Relaxed structures from a DFT study of a neutral N atom on Si's site in H-covered Si(001)-2×1

They can include metastable forms, forms that only their symmetry keeps from distorting, and reference structures, such as a clean host or a free molecule. Many lattices were held, and may come from another functional. Learned potentials proposed many of the starting structures, and made any amorphous part.

A slab (48 H, 1 N and 223 Si atoms, net moment 1 μB), relaxed in r2SCAN+rVV10 with the first 64 atoms held:
272
Lattice="15.3748 0 0 0 15.3748 0 0 0 32.5" pbc="T T F"
H 1.133 1.922 6
H 2.711 1.922 6
H 4.977 1.922 6
H 6.554 1.922 6
H 8.82 1.922 6
H 10.398 1.922 6
H 12.664 1.922 6
H 14.242 1.922 6
H 1.133 5.766 6
H 2.711 5.766 6
H 4.977 5.766 6
H 6.554 5.766 6
H 8.82 5.766 6
H 10.398 5.766 6
H 12.664 5.766 6
H 14.242 5.766 6
H 1.133 9.609 6
H 2.711 9.609 6
H 4.977 9.609 6
H 6.554 9.609 6
H 8.82 9.609 6
H 10.398 9.609 6
H 12.664 9.609 6
H 14.242 9.609 6
H 1.133 13.453 6
H 2.711 13.453 6
H 4.977 13.453 6
H 6.554 13.453 6
H 8.82 13.453 6
H 10.398 13.453 6
H 12.664 13.453 6
H 14.242 13.453 6
Si 0 1.922 6.968
Si 3.844 1.922 6.968
Si 7.687 1.922 6.968
Si 11.531 1.922 6.968
Si 0 5.766 6.968
Si 3.844 5.766 6.968
Si 7.687 5.766 6.968
Si 11.531 5.766 6.968
Si 0 9.609 6.968
Si 3.844 9.609 6.968
Si 7.687 9.609 6.968
Si 11.531 9.609 6.968
Si 0 13.453 6.968
Si 3.844 13.453 6.968
Si 7.687 13.453 6.968
Si 11.531 13.453 6.968
Si 0 0 8.327
Si 3.844 0 8.327
Si 7.687 0 8.327
Si 11.531 0 8.327
Si 0 3.844 8.327
Si 3.844 3.844 8.327
Si 7.687 3.844 8.327
Si 11.531 3.844 8.327
Si 0 7.687 8.327
Si 3.844 7.687 8.327
Si 7.687 7.687 8.327
Si 11.531 7.687 8.327
Si 0 11.531 8.327
Si 3.844 11.531 8.327
Si 7.687 11.531 8.327
Si 11.531 11.531 8.327
Si 1.921 -0.001 9.681
Si 5.766 0 9.685
Si 9.61 0 9.679
Si 13.452 0 9.685
Si 1.922 3.844 9.68
Si 5.766 3.844 9.686
Si 9.609 3.844 9.679
Si 13.453 3.843 9.686
Si 1.922 7.687 9.68
Si 5.766 7.687 9.686
Si 9.609 7.687 9.679
Si 13.453 7.688 9.686
Si 1.921 11.532 9.681
Si 5.766 11.531 9.685
Si 9.61 11.531 9.679
Si 13.452 11.531 9.685
Si 1.921 1.921 11.034
Si 5.767 1.922 11.044
Si 9.61 1.922 11.033
Si 13.452 1.921 11.044
Si 1.921 5.765 11.035
Si 5.767 5.765 11.044
Si 9.61 5.765 11.033
Si 13.452 5.765 11.044
Si 1.921 9.61 11.034
Si 5.767 9.61 11.044
Si 9.61 9.61 11.033
Si 13.452 9.61 11.044
Si 1.92 13.453 11.038
Si 5.767 13.453 11.044
Si 9.61 13.453 11.034
Si 13.449 13.453 11.044
Si 0.005 1.92 12.395
Si 3.838 1.921 12.394
Si 7.696 1.921 12.396
Si 11.524 1.922 12.397
Si 0.004 5.765 12.397
Si 3.838 5.765 12.395
Si 7.696 5.765 12.396
Si 11.524 5.766 12.397
Si 0.005 9.611 12.395
Si 3.838 9.61 12.394
Si 7.696 9.61 12.396
Si 11.524 9.61 12.397
Si -0.001 13.453 12.398
Si 3.84 13.453 12.396
Si 7.696 13.453 12.398
Si 11.523 13.453 12.399
Si 0.002 0 13.757
Si 3.836 0 13.752
Si 7.7 0 13.755
Si 11.518 0.001 13.757
Si 0.007 3.841 13.752
Si 3.835 3.843 13.751
Si 7.7 3.842 13.753
Si 11.52 3.843 13.754
Si 0.007 7.689 13.752
Si 3.835 7.689 13.751
Si 7.7 7.688 13.753
Si 11.52 7.688 13.754
Si 0.002 11.531 13.757
Si 3.836 11.531 13.753
Si 7.7 11.53 13.755
Si 11.518 11.531 13.757
Si 5.768 0.001 15.091
Si 9.609 0.001 15.14
Si 13.445 0.005 15.099
Si 1.921 3.84 15.127
Si 5.767 3.843 15.087
Si 9.61 3.842 15.135
Si 13.451 3.841 15.092
Si 1.921 7.69 15.126
Si 5.767 7.688 15.087
Si 9.61 7.688 15.135
Si 13.451 7.689 15.091
Si 1.92 11.537 15.125
Si 5.768 11.529 15.091
Si 9.609 11.529 15.14
Si 13.445 11.526 15.099
Si 1.92 15.368 15.125
Si 5.769 1.924 16.44
Si 5.768 5.765 16.433
Si 13.455 5.765 16.436
Si 5.769 9.607 16.44
Si 5.767 13.453 16.438
Si 13.45 13.453 16.442
Si 1.917 1.913 16.486
Si 9.608 1.924 16.508
Si 13.439 1.928 16.454
Si 1.92 5.765 16.486
Si 9.61 5.765 16.5
Si 1.917 9.617 16.486
Si 9.608 9.606 16.508
Si 13.44 9.602 16.454
Si 1.925 13.452 16.5
Si 9.609 13.452 16.503
Si 3.869 1.911 17.811
Si 7.657 1.929 17.837
Si 15.344 1.915 17.82
Si 3.872 5.765 17.809
Si 7.655 5.765 17.825
Si 11.567 5.765 17.825
Si 15.346 5.765 17.819
Si 3.869 9.619 17.81
Si 7.657 9.601 17.837
Si 15.344 9.615 17.82
Si 3.882 13.452 17.83
Si 7.654 13.452 17.829
Si 11.562 13.452 17.832
Si 15.344 13.452 17.824
Si 11.549 1.935 17.855
Si 11.549 9.595 17.854
Si 3.898 0.001 19.187
Si 7.64 0 19.186
Si 3.877 3.837 19.152
Si 15.336 3.837 19.169
Si 7.641 3.856 19.195
Si 11.565 3.872 19.214
Si 3.877 7.694 19.152
Si 7.641 7.674 19.196
Si 11.565 7.658 19.214
Si 15.336 7.693 19.168
Si 3.898 11.529 19.186
Si 7.639 11.529 19.186
Si 11.575 11.532 19.194
Si 15.33 11.534 19.183
Si 11.575 15.373 19.194
Si 15.33 15.371 19.183
Si 1.926 -0.001 20.441
Si 1.927 3.84 20.433
Si 1.927 7.689 20.433
Si 1.926 11.531 20.44
Si 9.591 3.885 20.495
Si 9.592 7.644 20.496
Si 9.604 11.533 20.452
Si 9.603 15.371 20.452
Si 5.774 0.005 20.648
Si 5.74 3.841 20.605
Si 13.472 3.837 20.623
Si 5.739 7.688 20.605
Si 13.473 7.693 20.624
Si 5.774 11.524 20.648
Si 13.457 11.535 20.639
Si 13.457 15.368 20.639
Si 1.929 5.764 21.747
Si 1.932 1.922 21.758
Si 9.622 1.93 21.752
Si 1.932 9.608 21.758
Si 9.623 9.599 21.752
Si 1.923 13.452 21.76
Si 9.597 13.452 21.779
Si 5.646 5.765 21.932
Si 9.648 5.764 21.917
Si 5.777 1.947 22.022
Si 13.468 1.919 22.024
Si 13.544 5.764 21.991
Si 5.777 9.582 22.022
Si 13.469 9.611 22.024
Si 5.771 13.452 22.039
Si 13.448 13.452 22.045
Si 11.438 1.924 23.249
Si 7.816 2.104 23.239
Si 7.816 9.425 23.238
Si 11.439 9.606 23.249
Si 0.123 1.921 23.257
Si 3.744 1.925 23.256
Si 0.149 5.765 23.258
Si 3.72 5.765 23.258
N 8.451 5.764 23.256
Si 11.59 5.764 23.257
Si 0.123 9.609 23.257
Si 3.744 9.605 23.256
Si 0.115 13.452 23.264
Si 3.734 13.452 23.259
Si 7.794 13.452 23.29
Si 11.406 13.452 23.276
Si 8.539 4.235 24.204
Si 8.539 7.294 24.203
Si 0.727 0.001 24.478
Si 3.132 0.002 24.475
Si 10.803 0.018 24.475
Si 8.397 0.102 24.469
Si 0.727 3.84 24.478
Si 3.13 3.841 24.477
Si 10.903 3.868 24.454
Si 0.728 7.69 24.478
Si 3.13 7.689 24.476
Si 10.904 7.66 24.454
Si 8.396 11.426 24.469
Si 0.727 11.529 24.478
Si 3.133 11.528 24.475
Si 10.803 11.51 24.476
H 7.849 4.499 25.496
H 7.85 7.031 25.495
H 0.193 0.006 25.871
H 3.668 0.002 25.868
H 11.329 0.028 25.872
H 7.881 0.086 25.87
H 0.184 3.847 25.868
H 3.672 3.85 25.867
H 11.341 3.834 25.88
H 0.185 7.683 25.868
H 3.673 7.68 25.866
H 11.341 7.695 25.88
H 7.881 11.442 25.87
H 0.193 11.523 25.872
H 3.669 11.528 25.868
H 11.329 11.502 25.873

A slab (48 H, 1 N and 223 Si atoms, net moment 1 μB), relaxed in r2SCAN+rVV10 with the first 64 atoms held:
272
Lattice="15.3748 0 0 0 15.3748 0 0 0 32.5" pbc="T T F"
H 1.133 1.922 6
H 2.711 1.922 6
H 4.977 1.922 6
H 6.554 1.922 6
H 8.82 1.922 6
H 10.398 1.922 6
H 12.664 1.922 6
H 14.242 1.922 6
H 1.133 5.766 6
H 2.711 5.766 6
H 4.977 5.766 6
H 6.554 5.766 6
H 8.82 5.766 6
H 10.398 5.766 6
H 12.664 5.766 6
H 14.242 5.766 6
H 1.133 9.609 6
H 2.711 9.609 6
H 4.977 9.609 6
H 6.554 9.609 6
H 8.82 9.609 6
H 10.398 9.609 6
H 12.664 9.609 6
H 14.242 9.609 6
H 1.133 13.453 6
H 2.711 13.453 6
H 4.977 13.453 6
H 6.554 13.453 6
H 8.82 13.453 6
H 10.398 13.453 6
H 12.664 13.453 6
H 14.242 13.453 6
Si 0 1.922 6.968
Si 3.844 1.922 6.968
Si 7.687 1.922 6.968
Si 11.531 1.922 6.968
Si 0 5.766 6.968
Si 3.844 5.766 6.968
Si 7.687 5.766 6.968
Si 11.531 5.766 6.968
Si 0 9.609 6.968
Si 3.844 9.609 6.968
Si 7.687 9.609 6.968
Si 11.531 9.609 6.968
Si 0 13.453 6.968
Si 3.844 13.453 6.968
Si 7.687 13.453 6.968
Si 11.531 13.453 6.968
Si 0 0 8.327
Si 3.844 0 8.327
Si 7.687 0 8.327
Si 11.531 0 8.327
Si 0 3.844 8.327
Si 3.844 3.844 8.327
Si 7.687 3.844 8.327
Si 11.531 3.844 8.327
Si 0 7.687 8.327
Si 3.844 7.687 8.327
Si 7.687 7.687 8.327
Si 11.531 7.687 8.327
Si 0 11.531 8.327
Si 3.844 11.531 8.327
Si 7.687 11.531 8.327
Si 11.531 11.531 8.327
Si 1.92 -0.001 9.681
Si 5.765 -0.001 9.687
Si 9.61 -0.001 9.68
Si 13.454 -0.001 9.687
Si 1.921 3.844 9.68
Si 5.765 3.844 9.686
Si 9.61 3.844 9.679
Si 13.453 3.844 9.686
Si 1.921 7.688 9.679
Si 5.765 7.688 9.686
Si 9.61 7.688 9.679
Si 13.453 7.687 9.685
Si 1.921 11.531 9.679
Si 5.765 11.531 9.685
Si 9.61 11.531 9.679
Si 13.453 11.53 9.685
Si 1.92 1.922 11.033
Si 5.765 1.922 11.045
Si 9.612 1.922 11.033
Si 13.455 1.922 11.045
Si 1.92 5.767 11.034
Si 5.765 5.767 11.045
Si 9.611 5.766 11.033
Si 13.455 5.767 11.045
Si 1.919 9.609 11.033
Si 5.765 9.61 11.045
Si 9.611 9.61 11.032
Si 13.453 9.609 11.044
Si 1.916 13.45 11.035
Si 5.764 13.451 11.046
Si 9.612 13.451 11.034
Si 13.457 13.45 11.046
Si 0.007 1.923 12.4
Si 3.835 1.923 12.394
Si 7.696 1.921 12.394
Si 11.527 1.923 12.396
Si 0.007 5.768 12.4
Si 3.834 5.769 12.395
Si 7.695 5.767 12.394
Si 11.526 5.767 12.396
Si 0.005 9.608 12.398
Si 3.833 9.611 12.394
Si 7.696 9.61 12.393
Si 11.526 9.61 12.395
Si 0.005 13.445 12.407
Si 7.696 13.45 12.395
Si 3.831 13.452 12.393
Si 11.53 13.451 12.397
Si 3.828 -0.001 13.748
Si 7.7 3.844 13.75
Si 7.701 15.372 13.75
Si 0.008 -0.001 13.756
Si 11.527 -0.001 13.751
Si 0.009 3.847 13.759
Si 3.829 3.847 13.751
Si 11.524 3.846 13.753
Si 0.01 7.691 13.76
Si 3.829 7.692 13.753
Si 7.7 7.69 13.752
Si 11.523 7.69 13.754
Si 0.006 11.518 13.771
Si 3.824 11.533 13.752
Si 7.7 11.529 13.754
Si 11.527 11.529 13.755
Si 13.453 0.003 15.096
Si 1.921 3.848 15.137
Si 5.764 3.845 15.079
Si 9.612 3.845 15.129
Si 13.451 3.85 15.097
Si 1.922 7.693 15.139
Si 5.764 7.692 15.082
Si 9.612 7.69 15.132
Si 13.452 7.692 15.097
Si 1.921 11.52 15.148
Si 5.758 11.532 15.078
Si 9.617 11.531 15.132
Si 13.447 11.518 15.111
Si 1.919 15.373 15.134
Si 5.762 15.37 15.076
Si 9.616 15.369 15.126
Si 5.76 1.918 16.416
Si 13.454 1.929 16.446
Si 5.764 5.769 16.424
Si 13.451 5.775 16.447
Si 5.759 9.616 16.429
Si 5.76 13.45 16.427
Si 13.451 13.452 16.442
Si 1.917 1.923 16.498
Si 9.618 1.917 16.486
Si 1.922 5.773 16.505
Si 9.611 5.768 16.496
Si 1.933 9.599 16.528
Si 9.617 9.612 16.5
Si 13.442 9.595 16.474
Si 1.911 13.45 16.501
Si 9.614 13.451 16.498
Si 3.876 1.914 17.81
Si 7.656 1.908 17.787
Si 11.562 1.93 17.831
Si 15.343 1.933 17.836
Si 3.883 5.767 17.822
Si 7.652 5.771 17.809
Si 11.559 5.777 17.834
Si 15.342 5.774 17.833
Si 7.652 9.635 17.8
Si 15.346 9.606 17.849
Si 3.869 13.437 17.812
Si 7.652 13.448 17.81
Si 11.566 13.454 17.832
Si 15.333 13.461 17.837
Si 3.9 9.586 17.857
Si 11.545 9.592 17.871
Si 7.644 3.825 19.131
Si 7.636 7.718 19.139
Si 11.578 0.008 19.185
Si 15.308 0.013 19.197
Si 3.888 3.841 19.159
Si 11.58 3.859 19.186
Si 15.333 3.859 19.196
Si 3.938 7.654 19.229
Si 11.542 7.661 19.249
Si 15.34 7.682 19.21
Si 3.899 11.525 19.189
Si 7.644 11.539 19.182
Si 11.579 11.537 19.202
Si 15.328 11.539 19.195
Si 3.867 15.36 19.156
Si 7.626 15.37 19.154
Si 9.593 0.009 20.411
Si 1.939 3.848 20.443
Si 9.593 3.878 20.413
Si 1.928 11.529 20.446
Si 1.91 15.371 20.436
Si 1.953 7.672 20.461
Si 9.526 7.692 20.487
Si 9.606 11.555 20.456
Si 5.776 3.811 20.577
Si 13.451 3.864 20.64
Si 5.776 11.522 20.64
Si 5.739 15.338 20.586
Si 13.435 0.035 20.665
Si 5.853 7.643 20.68
Si 13.454 7.696 20.657
Si 13.457 11.551 20.655
Si 9.563 1.94 21.704
Si 1.904 1.92 21.752
Si 2.042 5.753 21.785
Si 9.34 5.755 21.797
Si 1.945 9.605 21.764
Si 9.605 9.637 21.781
Si 1.917 13.452 21.762
Si 9.597 13.492 21.762
Si 5.719 1.881 21.946
Si 6.123 5.657 22.012
Si 13.433 5.775 22.042
Si 5.789 9.599 22.038
Si 13.474 9.626 22.048
Si 5.759 13.454 22.023
Si 13.415 1.971 22.068
Si 13.443 13.481 22.051
N 7.798 5.404 22.699
Si 3.727 1.911 23.228
Si 7.718 1.992 23.166
Si 11.299 5.839 23.203
Si 0.106 1.939 23.271
Si 11.326 2.013 23.253
Si 3.953 5.741 23.264
Si 0.163 5.759 23.251
Si 0.145 9.598 23.274
Si 3.757 9.606 23.261
Si 7.804 9.698 23.285
Si 11.433 9.669 23.265
Si 0.112 13.456 23.269
Si 3.729 13.453 23.257
Si 7.785 13.548 23.257
Si 11.399 13.522 23.272
Si 8.15 4.167 23.956
Si 10.536 3.967 24.364
Si 0.72 0.009 24.479
Si 3.125 0.004 24.469
Si 8.362 0.123 24.463
Si 10.763 0.085 24.475
Si 3.196 3.843 24.46
Si 0.783 3.852 24.479
Si 0.796 7.666 24.472
Si 3.213 7.656 24.461
Si 10.878 7.754 24.501
Si 0.735 11.53 24.483
Si 3.141 11.529 24.478
Si 8.398 11.633 24.487
Si 10.801 11.595 24.483
Si 8.553 7.936 24.574
H 7.416 4.536 25.2
H 7.81 0.106 25.849
H 10.803 3.956 25.834
H 7.806 7.45 25.767
H 0.192 0.007 25.875
H 3.669 0.017 25.859
H 11.292 0.092 25.871
H 3.719 3.783 25.857
H 0.27 3.859 25.881
H 0.285 7.66 25.875
H 3.724 7.7 25.863
H 11.504 7.68 25.854
H 0.204 11.526 25.878
H 3.68 11.538 25.87
H 7.862 11.617 25.879
H 11.342 11.585 25.874

A slab (48 H, 1 N and 223 Si atoms, net moment 1 μB), relaxed in r2SCAN+rVV10 with the first 64 atoms held:
272
Lattice="15.3748 0 0 0 15.3748 0 0 0 32.5" pbc="T T F"
H 1.133 1.922 6
H 2.711 1.922 6
H 4.977 1.922 6
H 6.554 1.922 6
H 8.82 1.922 6
H 10.398 1.922 6
H 12.664 1.922 6
H 14.242 1.922 6
H 1.133 5.766 6
H 2.711 5.766 6
H 4.977 5.766 6
H 6.554 5.766 6
H 8.82 5.766 6
H 10.398 5.766 6
H 12.664 5.766 6
H 14.242 5.766 6
H 1.133 9.609 6
H 2.711 9.609 6
H 4.977 9.609 6
H 6.554 9.609 6
H 8.82 9.609 6
H 10.398 9.609 6
H 12.664 9.609 6
H 14.242 9.609 6
H 1.133 13.453 6
H 2.711 13.453 6
H 4.977 13.453 6
H 6.554 13.453 6
H 8.82 13.453 6
H 10.398 13.453 6
H 12.664 13.453 6
H 14.242 13.453 6
Si 0 1.922 6.968
Si 3.844 1.922 6.968
Si 7.687 1.922 6.968
Si 11.531 1.922 6.968
Si 0 5.766 6.968
Si 3.844 5.766 6.968
Si 7.687 5.766 6.968
Si 11.531 5.766 6.968
Si 0 9.609 6.968
Si 3.844 9.609 6.968
Si 7.687 9.609 6.968
Si 11.531 9.609 6.968
Si 0 13.453 6.968
Si 3.844 13.453 6.968
Si 7.687 13.453 6.968
Si 11.531 13.453 6.968
Si 0 0 8.327
Si 3.844 0 8.327
Si 7.687 0 8.327
Si 11.531 0 8.327
Si 0 3.844 8.327
Si 3.844 3.844 8.327
Si 7.687 3.844 8.327
Si 11.531 3.844 8.327
Si 0 7.687 8.327
Si 3.844 7.687 8.327
Si 7.687 7.687 8.327
Si 11.531 7.687 8.327
Si 0 11.531 8.327
Si 3.844 11.531 8.327
Si 7.687 11.531 8.327
Si 11.531 11.531 8.327
Si 1.922 -0.001 9.679
Si 5.765 -0.001 9.687
Si 9.609 -0.001 9.679
Si 1.922 3.843 9.678
Si 5.765 3.843 9.686
Si 9.609 3.843 9.678
Si 13.453 3.842 9.686
Si 1.922 7.688 9.678
Si 5.765 7.688 9.686
Si 9.609 7.688 9.678
Si 13.453 7.688 9.686
Si 1.922 11.532 9.679
Si 5.766 11.532 9.687
Si 9.609 11.532 9.679
Si 13.453 11.534 9.688
Si 13.453 15.371 9.688
Si 1.922 1.921 11.031
Si 5.766 1.921 11.046
Si 9.61 1.921 11.031
Si 13.453 1.919 11.044
Si 1.922 5.765 11.03
Si 5.765 5.765 11.045
Si 9.61 5.765 11.03
Si 13.453 5.765 11.045
Si 1.922 9.61 11.031
Si 5.766 9.61 11.045
Si 9.61 9.61 11.031
Si 13.453 9.611 11.044
Si 1.923 13.453 11.034
Si 5.766 13.453 11.049
Si 9.61 13.453 11.034
Si 13.453 13.452 11.055
Si 0.008 1.919 12.394
Si 3.835 1.921 12.395
Si 7.697 1.92 12.395
Si 11.524 1.919 12.394
Si 0.008 5.765 12.394
Si 3.835 5.765 12.394
Si 7.696 5.765 12.393
Si 11.523 5.765 12.395
Si 0.008 9.611 12.394
Si 3.835 9.61 12.395
Si 7.697 9.61 12.395
Si 11.524 9.611 12.394
Si 0.014 13.452 12.405
Si 3.835 13.452 12.4
Si 7.697 13.453 12.4
Si 11.518 13.452 12.404
Si 0.011 3.841 13.749
Si 11.52 3.841 13.749
Si 0.011 7.689 13.749
Si 11.52 7.69 13.749
Si 0.017 0.003 13.76
Si 3.83 0.001 13.757
Si 7.701 0.001 13.757
Si 11.514 0.003 13.76
Si 3.831 3.843 13.751
Si 7.701 3.843 13.75
Si 3.831 7.688 13.75
Si 7.7 7.687 13.75
Si 0.018 11.526 13.761
Si 3.831 11.529 13.757
Si 7.702 11.529 13.757
Si 11.515 11.527 13.76
Si 5.766 0.002 15.086
Si 1.92 3.841 15.132
Si 5.766 3.843 15.08
Si 9.612 3.841 15.131
Si 13.453 3.841 15.082
Si 1.919 7.689 15.131
Si 5.765 7.687 15.08
Si 9.611 7.69 15.131
Si 13.453 7.69 15.082
Si 5.766 11.528 15.085
Si 13.453 11.533 15.085
Si 13.453 15.372 15.085
Si 1.927 0.009 15.15
Si 9.604 0.009 15.15
Si 1.927 11.522 15.15
Si 9.605 11.522 15.15
Si 5.765 1.926 16.433
Si 13.452 1.918 16.428
Si 5.765 5.765 16.425
Si 13.452 5.765 16.424
Si 5.766 9.605 16.433
Si 13.452 9.613 16.428
Si 5.765 13.452 16.426
Si 13.452 13.452 16.437
Si 1.933 1.937 16.523
Si 9.597 1.937 16.523
Si 1.912 5.765 16.49
Si 9.618 5.765 16.49
Si 1.933 9.593 16.523
Si 9.597 9.594 16.523
Si 1.914 13.452 16.506
Si 9.616 13.453 16.506
Si 11.571 1.919 17.824
Si 15.333 1.919 17.823
Si 3.869 5.765 17.803
Si 7.661 5.765 17.803
Si 11.572 5.765 17.818
Si 15.333 5.765 17.818
Si 3.905 9.583 17.85
Si 11.571 9.612 17.824
Si 15.334 9.612 17.824
Si 3.877 13.453 17.812
Si 7.653 13.452 17.813
Si 11.574 13.453 17.836
Si 15.331 13.452 17.837
Si 3.905 1.947 17.85
Si 7.626 1.947 17.851
Si 7.626 9.583 17.851
Si 3.891 0.001 19.167
Si 7.639 0.001 19.168
Si 11.589 0.004 19.192
Si 15.316 0.004 19.192
Si 11.592 3.842 19.172
Si 15.313 3.842 19.172
Si 3.928 3.892 19.211
Si 7.601 3.892 19.212
Si 3.928 7.639 19.211
Si 7.601 7.638 19.212
Si 11.592 7.689 19.173
Si 15.313 7.689 19.172
Si 3.891 11.53 19.167
Si 7.639 11.529 19.168
Si 11.589 11.527 19.193
Si 15.316 11.527 19.193
Si 1.922 3.835 20.395
Si 9.608 3.836 20.395
Si 1.922 7.694 20.395
Si 9.608 7.695 20.396
Si 1.923 11.533 20.429
Si 9.607 11.533 20.429
Si 1.923 15.372 20.428
Si 9.607 15.372 20.429
Si 5.765 0.032 20.604
Si 13.452 3.847 20.646
Si 13.452 7.683 20.647
Si 5.764 11.498 20.604
Si 13.452 0.015 20.67
Si 5.763 4.087 20.74
Si 5.763 7.444 20.74
Si 13.452 11.516 20.67
Si 1.935 1.923 21.735
Si 9.596 1.924 21.734
Si 2.001 5.765 21.675
Si 9.529 5.765 21.677
Si 1.935 9.606 21.735
Si 9.595 9.607 21.735
Si 1.924 13.452 21.753
Si 9.607 13.453 21.753
N 5.761 5.764 21.864
Si 5.765 1.999 21.973
Si 13.452 5.765 22.044
Si 5.765 9.531 21.973
Si 5.765 13.452 22.005
Si 13.452 1.95 22.075
Si 13.452 9.581 22.075
Si 13.453 13.453 22.054
Si 4.011 5.765 22.933
Si 7.52 5.764 22.936
Si 3.767 1.908 23.211
Si 7.764 1.908 23.21
Si 0.195 5.764 23.204
Si 11.334 5.765 23.206
Si 3.766 9.622 23.211
Si 7.764 9.623 23.211
Si 3.742 13.453 23.244
Si 7.788 13.453 23.243
Si 0.157 1.949 23.272
Si 11.373 1.949 23.273
Si 0.157 9.581 23.273
Si 11.373 9.581 23.274
Si 0.126 13.453 23.269
Si 11.405 13.452 23.269
Si 3.323 3.93 24.295
Si 8.206 3.929 24.296
Si 3.323 7.6 24.294
Si 8.205 7.601 24.296
Si 0.897 3.888 24.419
Si 10.632 3.888 24.421
Si 0.896 7.641 24.419
Si 10.632 7.642 24.421
Si 0.75 0.01 24.475
Si 3.155 0.007 24.461
Si 8.376 0.006 24.46
Si 10.78 0.009 24.475
Si 0.751 11.521 24.475
Si 3.155 11.524 24.461
Si 8.376 11.524 24.461
Si 10.781 11.521 24.475
H 3.896 4.003 25.672
H 7.632 4.001 25.673
H 3.896 7.527 25.672
H 7.632 7.529 25.673
H 3.706 0.015 25.848
H 7.824 0.015 25.847
H 0.466 3.919 25.849
H 0.466 7.61 25.849
H 3.706 11.516 25.848
H 7.824 11.516 25.847
H 0.229 0.013 25.874
H 11.301 0.013 25.874
H 11.064 3.919 25.85
H 11.062 7.611 25.85
H 0.23 11.518 25.873
H 11.301 11.517 25.874
